Relaxed structures: Pnma ThS2(100) on P4mm BaTiO3(100)

2 cells of ThS2(100) on 5 of BaTiO3(100), with [010] along [02-1]; the film is strained by +4.9% and +3.6% in the plane and −3.4% along its normal. The learned potential PET-MAD placed the film on the substrate, for up to three pairs of terminations. DFT then relaxed up to 6 Å on each side of the interface, with the rest of the substrate held and the rest of the film rigid, and the same atoms of each slab alone.

The interface (25 Ba, 75 O, 56 S, 28 Th and 25 Ti atoms), relaxed in r2SCAN+rVV10:
209
Lattice="-7.9523 4.0379 0 -3.9762 -8.0758 0 0 0 57.6" pbc="T T F"
Ba -3.967 -8.055 6.804
O -5.971 -6.108 6.759
Ba -7.943 -4.018 6.804
Ba -3.967 -4.018 6.804
O -9.947 -2.07 6.759
O -5.971 -2.07 6.759
O -1.995 -2.07 6.759
Ba -7.943 0.02 6.804
Ba -3.966 0.02 6.804
O -5.971 1.968 6.759
O -3.985 -6.096 8.67
Ti -5.949 -6.001 8.652
O -9.943 -4.107 8.662
O -5.966 -4.107 8.662
O -7.961 -2.058 8.67
O -3.985 -2.058 8.67
Ti -9.925 -1.964 8.652
Ti -5.949 -1.964 8.652
Ti -1.972 -1.964 8.652
O -9.943 -0.069 8.662
O -5.966 -0.069 8.662
O -1.99 -0.069 8.662
O -7.961 1.98 8.67
O -3.985 1.98 8.67
Ti -5.949 2.074 8.652
Ba -3.973 -8.062 10.709
O -5.966 -6.103 10.699
Ba -7.949 -4.024 10.709
Ba -3.973 -4.024 10.709
O -9.943 -2.065 10.699
O -5.966 -2.065 10.699
O -1.99 -2.065 10.699
Ba -7.949 0.014 10.709
Ba -3.973 0.014 10.709
O -5.966 1.973 10.699
O -3.976 -6.101 12.67
Ti -5.964 -5.989 12.67
O -9.94 -4.123 12.67
O -5.964 -4.123 12.67
O -7.952 -2.064 12.67
O -3.976 -2.063 12.67
Ti -9.94 -1.951 12.67
Ti -5.964 -1.951 12.67
Ti -1.988 -1.951 12.67
O -9.94 -0.085 12.67
O -5.964 -0.085 12.67
O -1.988 -0.085 12.67
O -7.952 1.974 12.67
O -3.976 1.974 12.67
Ti -5.964 2.087 12.67
Ba -3.976 -8.063 14.658
O -5.964 -6.101 14.658
Ba -7.952 -4.025 14.658
Ba -3.976 -4.025 14.658
O -9.94 -2.064 14.658
O -5.964 -2.063 14.658
O -1.988 -2.063 14.658
Ba -7.952 0.013 14.658
Ba -3.976 0.013 14.658
O -5.964 1.974 14.658
O -3.976 -6.101 16.646
Ti -5.964 -5.989 16.646
O -9.94 -4.123 16.646
O -5.964 -4.123 16.646
O -7.952 -2.064 16.646
O -3.976 -2.063 16.646
Ti -9.94 -1.951 16.646
Ti -5.964 -1.951 16.646
Ti -1.988 -1.951 16.646
O -9.94 -0.085 16.646
O -5.964 -0.085 16.646
O -1.988 -0.085 16.646
O -7.952 1.974 16.646
O -3.976 1.974 16.646
Ti -5.964 2.087 16.646
Ba -3.976 -8.063 18.634
O -5.964 -6.101 18.634
Ba -7.952 -4.025 18.634
Ba -3.976 -4.025 18.634
O -9.94 -2.064 18.634
O -5.964 -2.063 18.634
O -1.988 -2.063 18.634
Ba -7.952 0.013 18.634
Ba -3.976 0.013 18.634
O -5.964 1.974 18.634
O -4.003 -6.114 20.617
Ti -5.899 -5.98 20.631
O -9.953 -4.137 20.618
O -5.963 -4.122 20.622
O -7.98 -2.07 20.615
Ti -1.947 -1.957 20.591
Ti -9.887 -1.945 20.629
O -9.954 -0.081 20.618
O -5.97 -0.086 20.618
O -2.012 -0.11 20.621
O -7.998 1.962 20.617
O -4.031 1.967 20.633
Ti -5.912 2.077 20.607
O -3.982 -2.076 20.652
Ti -5.915 -1.955 20.662
O -5.988 -6.107 22.546
Ba -7.915 -4.051 22.569
Ba -3.907 -4.054 22.649
O -9.947 -2.025 22.588
O -5.989 -2.034 22.602
Ba -7.945 -0.039 22.596
Ba -4.001 -0.039 22.617
O -6.026 1.988 22.644
Ba -7.942 4.011 22.552
O -1.935 -2.026 22.722
O -3.99 -6.103 24.423
O -5.946 -4.144 24.447
O -1.991 0.028 24.446
Ti -5.803 -6.227 24.542
O -9.981 -4.081 24.498
O -3.947 1.929 24.521
Ti -9.939 -2.277 24.609
O -8.032 -1.955 24.621
Ti -2.183 -1.937 24.647
Ti -5.677 2.058 24.59
Ti -5.999 -2.409 24.727
O -4.032 -2.03 24.708
O -9.658 0.243 24.731
O -6.491 0.36 24.799
O -0.923 -1.731 26.091
Th -8.101 -0.012 26.392
S -6.402 -2.504 26.95
S -10.298 -1.828 26.906
S -6.013 2.251 26.991
S -5.819 -6.221 27.099
Th -0.268 -0.405 28.033
Th -4.311 -3.873 28.442
S -1.586 -2.908 28.708
Th -4.101 1.513 28.857
S -5.097 -0.949 29.067
S -3.288 -6.295 29.839
S -6.843 -4.365 29.958
S -2.135 0.008 30.168
S -6.481 2.362 30.162
S -8.005 -1.191 30.909
S -3.964 -3.295 31.09
Th -9.163 1.238 31.664
Th -5.229 -5.871 31.831
Th -9.264 -3.6 31.756
Th -5.341 -0.867 31.865
S -4.031 1.75 32.518
S -8.007 3.769 32.518
S -6.383 -2.967 33.388
S -10.359 -0.948 33.388
S -3.058 -1.37 33.677
S -7.034 0.649 33.677
S -5.416 -6.088 34.54
S -9.392 -4.069 34.54
Th -4.191 -3.538 35.253
Th -8.168 -1.519 35.253
Th -4.191 1.51 35.321
Th -8.167 3.529 35.321
S -5.415 -1.04 36.033
S -9.392 0.979 36.033
S -7.036 -4.399 36.898
S -11.013 -2.38 36.898
S -2.409 0.061 37.186
S -6.386 2.08 37.186
S -4.029 -3.299 38.053
S -8.006 -1.279 38.053
Th -5.255 -5.846 38.764
Th -9.231 -3.827 38.764
Th -5.252 -0.802 38.833
Th -9.228 1.217 38.833
S -4.031 1.75 39.541
S -8.007 3.769 39.541
S -6.383 -2.967 40.411
S -10.359 -0.948 40.411
S -3.058 -1.37 40.699
S -7.034 0.649 40.699
S -5.416 -6.088 41.562
S -9.392 -4.069 41.562
Th -4.191 -3.538 42.275
Th -8.168 -1.519 42.275
Th -4.191 1.51 42.343
Th -8.167 3.529 42.343
S -5.415 -1.04 43.056
S -9.392 0.979 43.056
S -7.036 -4.399 43.92
S -11.013 -2.38 43.92
S -2.409 0.061 44.208
S -6.386 2.08 44.208
S -4.029 -3.299 45.075
S -8.006 -1.279 45.075
Th -5.246 -0.769 45.744
Th -9.223 1.25 45.744
Th -5.253 -5.829 45.872
Th -9.229 -3.81 45.872
S -4.023 1.754 46.63
S -7.999 3.773 46.63
S -6.395 -3.002 47.255
S -10.371 -0.983 47.255
S -3.03 -1.303 47.646
S -7.006 0.716 47.646
S -5.351 -5.954 48.808
S -9.328 -3.936 48.808
Th -4.126 -3.431 49.038
Th -8.102 -1.412 49.038
Th -4.383 1.108 49.426
Th -8.36 3.127 49.426
S -5.671 -1.536 50.327
S -9.647 0.483 50.327
S -2.492 -0.123 50.937
S -6.468 1.895 50.937

The strained slab of Pnma ThS2(100) alone (56 S and 28 Th atoms), relaxed in r2SCAN+rVV10:
84
Lattice="-7.9523 4.0379 0 -3.9762 -8.0758 0 0 0 38.4" pbc="T T F"
S -6.377 -3.176 7.02
S -10.349 -1.147 7.017
S -5.655 -6.662 7.696
S -9.637 -4.64 7.696
Th -4.33 -4.07 8.531
Th -8.308 -2.05 8.531
Th -4.157 1.467 8.915
Th -8.134 3.483 8.925
S -5.381 -1.013 9.211
S -9.358 1.006 9.219
S -7.049 -4.456 10.303
S -11.025 -2.435 10.304
S -2.437 -0.058 10.719
S -6.406 1.956 10.719
S -4.049 -3.399 11.338
S -8.023 -1.381 11.338
Th -5.278 -0.888 12.111
Th -9.256 1.125 12.118
Th -5.274 -5.918 12.224
Th -9.247 -3.9 12.224
S -4.045 1.664 12.922
S -8.021 3.683 12.922
S -6.397 -3.053 13.792
S -10.373 -1.034 13.792
S -3.072 -1.457 14.08
S -7.048 0.562 14.08
S -5.431 -6.175 14.944
S -9.407 -4.156 14.944
Th -4.206 -3.625 15.656
Th -8.182 -1.606 15.656
Th -4.206 1.423 15.724
Th -8.182 3.442 15.724
S -5.43 -1.127 16.437
S -9.406 0.892 16.437
S -7.051 -4.486 17.302
S -11.027 -2.467 17.302
S -2.424 -0.026 17.59
S -6.4 1.993 17.59
S -4.044 -3.385 18.456
S -8.02 -1.366 18.456
Th -5.269 -5.933 19.168
Th -9.245 -3.914 19.168
Th -5.267 -0.889 19.237
Th -9.243 1.13 19.237
S -4.045 1.664 19.944
S -8.021 3.683 19.944
S -6.397 -3.053 20.814
S -10.373 -1.034 20.814
S -3.072 -1.457 21.103
S -7.048 0.562 21.103
S -5.431 -6.175 21.966
S -9.407 -4.156 21.966
Th -4.206 -3.625 22.679
Th -8.182 -1.606 22.679
Th -4.206 1.423 22.747
Th -8.182 3.442 22.747
S -5.43 -1.127 23.46
S -9.406 0.892 23.46
S -7.051 -4.486 24.324
S -11.027 -2.467 24.324
S -2.424 -0.026 24.612
S -6.4 1.993 24.612
S -4.044 -3.385 25.479
S -8.02 -1.366 25.479
Th -5.261 -0.856 26.148
Th -9.237 1.163 26.148
Th -5.267 -5.916 26.275
Th -9.243 -3.897 26.275
S -4.037 1.667 27.033
S -8.013 3.686 27.033
S -6.409 -3.089 27.659
S -10.385 -1.07 27.659
S -3.044 -1.39 28.05
S -7.02 0.629 28.05
S -5.366 -6.041 29.212
S -9.342 -4.022 29.212
Th -4.141 -3.518 29.442
Th -8.117 -1.499 29.442
Th -4.398 1.021 29.83
Th -8.374 3.04 29.83
S -5.685 -1.623 30.73
S -9.661 0.396 30.73
S -2.507 -0.21 31.34
S -6.483 1.809 31.34

The interface (25 Ba, 75 O, 56 S, 28 Th and 25 Ti atoms), relaxed in r2SCAN+rVV10:
209
Lattice="-7.9523 4.0379 0 -3.9762 -8.0758 0 0 0 60.48" pbc="T T F"
O -3.88 -6.147 7.757
O -9.894 -4.188 7.779
O -5.917 -4.189 7.779
O -7.856 -2.109 7.757
O -3.88 -2.109 7.757
O -9.893 -0.151 7.779
O -5.917 -0.151 7.779
O -1.941 -0.151 7.779
O -7.856 1.929 7.757
O -3.88 1.929 7.757
Ti -6.04 -5.98 7.889
Ti -10.016 -1.942 7.889
Ti -6.04 -1.942 7.889
Ti -2.064 -1.942 7.889
Ti -6.04 2.096 7.889
Ba -7.971 -4.029 9.69
Ba -3.995 -4.029 9.69
Ba -7.971 0.009 9.69
Ba -3.995 0.009 9.69
Ba -0.019 0.009 9.69
O -5.942 -6.109 9.769
O -9.918 -2.072 9.769
O -5.942 -2.072 9.769
O -1.966 -2.072 9.769
O -5.942 1.966 9.769
O -3.928 -6.114 11.757
Ti -6.033 -5.975 11.775
O -9.921 -4.141 11.759
O -5.945 -4.141 11.759
O -7.904 -2.076 11.757
O -3.928 -2.076 11.757
Ti -10.009 -1.937 11.775
Ti -6.033 -1.937 11.775
Ti -2.057 -1.937 11.775
O -9.921 -0.103 11.759
O -5.945 -0.103 11.759
O -1.969 -0.103 11.759
O -7.904 1.962 11.757
O -3.928 1.962 11.757
Ti -6.033 2.101 11.775
Ba -3.976 -8.063 13.743
O -5.964 -6.101 13.743
Ba -7.952 -4.025 13.743
Ba -3.976 -4.025 13.743
O -9.94 -2.064 13.743
O -5.964 -2.063 13.743
O -1.988 -2.063 13.743
Ba -7.952 0.013 13.743
Ba -3.976 0.013 13.743
O -5.964 1.974 13.743
O -3.976 -6.101 15.731
Ti -5.964 -5.989 15.731
O -9.94 -4.123 15.731
O -5.964 -4.123 15.731
O -7.952 -2.064 15.731
O -3.976 -2.063 15.731
Ti -9.94 -1.951 15.731
Ti -5.964 -1.951 15.731
Ti -1.988 -1.951 15.731
O -9.94 -0.085 15.731
O -5.964 -0.085 15.731
O -1.988 -0.085 15.731
O -7.952 1.974 15.731
O -3.976 1.974 15.731
Ti -5.964 2.087 15.731
Ba -3.976 -8.063 17.719
O -5.964 -6.101 17.719
Ba -7.952 -4.025 17.719
Ba -3.976 -4.025 17.719
O -9.94 -2.064 17.719
O -5.964 -2.063 17.719
O -1.988 -2.063 17.719
Ba -7.952 0.013 17.719
Ba -3.976 0.013 17.719
O -5.964 1.974 17.719
O -3.976 -6.101 19.707
Ti -5.964 -5.989 19.707
O -9.94 -4.123 19.707
O -5.964 -4.123 19.707
O -7.952 -2.064 19.707
O -3.976 -2.063 19.707
Ti -9.94 -1.951 19.707
Ti -5.964 -1.951 19.707
Ti -1.988 -1.951 19.707
O -9.94 -0.085 19.707
O -5.964 -0.085 19.707
O -1.988 -0.085 19.707
O -7.952 1.974 19.707
O -3.976 1.974 19.707
Ti -5.964 2.087 19.707
Ba -3.978 -8.066 21.678
O -5.963 -6.103 21.661
Ba -7.957 -4.032 21.679
Ba -3.983 -4.032 21.676
O -9.936 -2.065 21.664
O -5.966 -2.063 21.661
O -1.978 -2.065 21.655
Ba -7.956 0.012 21.682
Ba -3.981 0.01 21.676
O -5.959 1.974 21.665
O -3.969 -6.099 23.692
Ti -5.999 -6.014 23.742
O -9.932 -4.106 23.712
O -5.977 -4.115 23.698
O -7.946 -2.059 23.706
Ti -9.962 -1.967 23.738
Ti -5.991 -1.961 23.733
O -3.966 -2.048 23.672
Ti -2.011 -1.96 23.731
O -9.931 -0.067 23.704
O -5.971 -0.063 23.717
O -1.984 -0.058 23.696
O -7.934 1.991 23.703
O -3.967 1.972 23.698
Ti -5.984 2.072 23.748
Ba -3.986 -4.031 25.55
O -5.968 -6.112 25.63
Ba -7.96 -3.995 25.608
O -9.954 -2.073 25.614
O -5.937 -2.083 25.593
O -1.987 -2.043 25.587
Ba -7.974 0.034 25.642
Ba -4.003 -0.009 25.606
Ba -0.014 0.007 25.599
O -5.941 1.983 25.629
S -7.741 -1.837 28.492
S -3.461 -3.586 28.675
S -8.111 2.223 28.766
S -4.512 -0.315 29.072
Th -5.739 -2.881 30.019
Th -9.822 -1.218 30.112
Th -1.986 -0.477 30.246
Th -5.993 1.672 30.323
S -4.738 -6.02 30.567
S -8.721 -3.947 30.693
S -7.123 -0.531 31.661
S -3.076 -2.559 31.762
S -3.698 1.106 32.116
S -7.767 3.094 32.119
S -6.082 -3.622 32.765
S -10.101 -1.655 32.85
Th -4.906 -6.164 33.535
Th -8.826 -4.138 33.608
Th -4.854 -1.101 33.66
Th -8.866 0.906 33.662
S -2.126 -0.626 34.357
S -6.103 1.393 34.357
S -3.751 -3.985 35.227
S -7.727 -1.966 35.227
S -7.076 -5.582 35.515
S -11.052 -3.562 35.515
S -4.717 -0.864 36.378
S -8.693 1.155 36.378
Th -5.942 -3.414 37.091
Th -9.918 -1.395 37.091
Th -1.966 -0.386 37.159
Th -5.942 1.633 37.159
S -4.718 -5.911 37.872
S -8.694 -3.892 37.872
S -3.097 -2.553 38.737
S -7.073 -0.534 38.737
S -3.748 1.063 39.024
S -7.724 3.082 39.024
S -6.104 -3.653 39.891
S -10.08 -1.634 39.891
Th -4.879 -1.106 40.603
Th -8.855 0.913 40.603
Th -4.881 -6.15 40.672
Th -8.857 -4.131 40.672
S -2.126 -0.626 41.379
S -6.103 1.393 41.379
S -3.751 -3.985 42.249
S -7.727 -1.966 42.249
S -7.076 -5.582 42.538
S -11.052 -3.562 42.538
S -4.717 -0.864 43.401
S -8.693 1.155 43.401
Th -5.942 -3.414 44.114
Th -9.918 -1.395 44.114
Th -1.966 -0.386 44.181
Th -5.942 1.633 44.181
S -4.718 -5.911 44.894
S -8.694 -3.892 44.894
S -3.097 -2.553 45.759
S -7.073 -0.534 45.759
S -3.748 1.063 46.047
S -7.724 3.082 46.047
S -6.104 -3.653 46.914
S -10.08 -1.634 46.914
Th -4.887 -6.183 47.583
Th -8.863 -4.164 47.583
Th -4.881 -1.123 47.71
Th -8.857 0.896 47.71
S -2.134 -0.63 48.468
S -6.111 1.389 48.468
S -3.739 -3.95 49.093
S -7.715 -1.931 49.093
S -7.104 -5.648 49.484
S -11.08 -3.63 49.484
S -4.782 -0.997 50.647
S -8.758 1.022 50.647
Th -6.007 -3.52 50.877
Th -9.983 -1.501 50.877
Th -1.774 0.016 51.265
Th -5.75 2.035 51.265
S -4.463 -5.416 52.165
S -8.439 -3.397 52.165
S -3.665 1.248 52.775
S -7.641 3.267 52.775
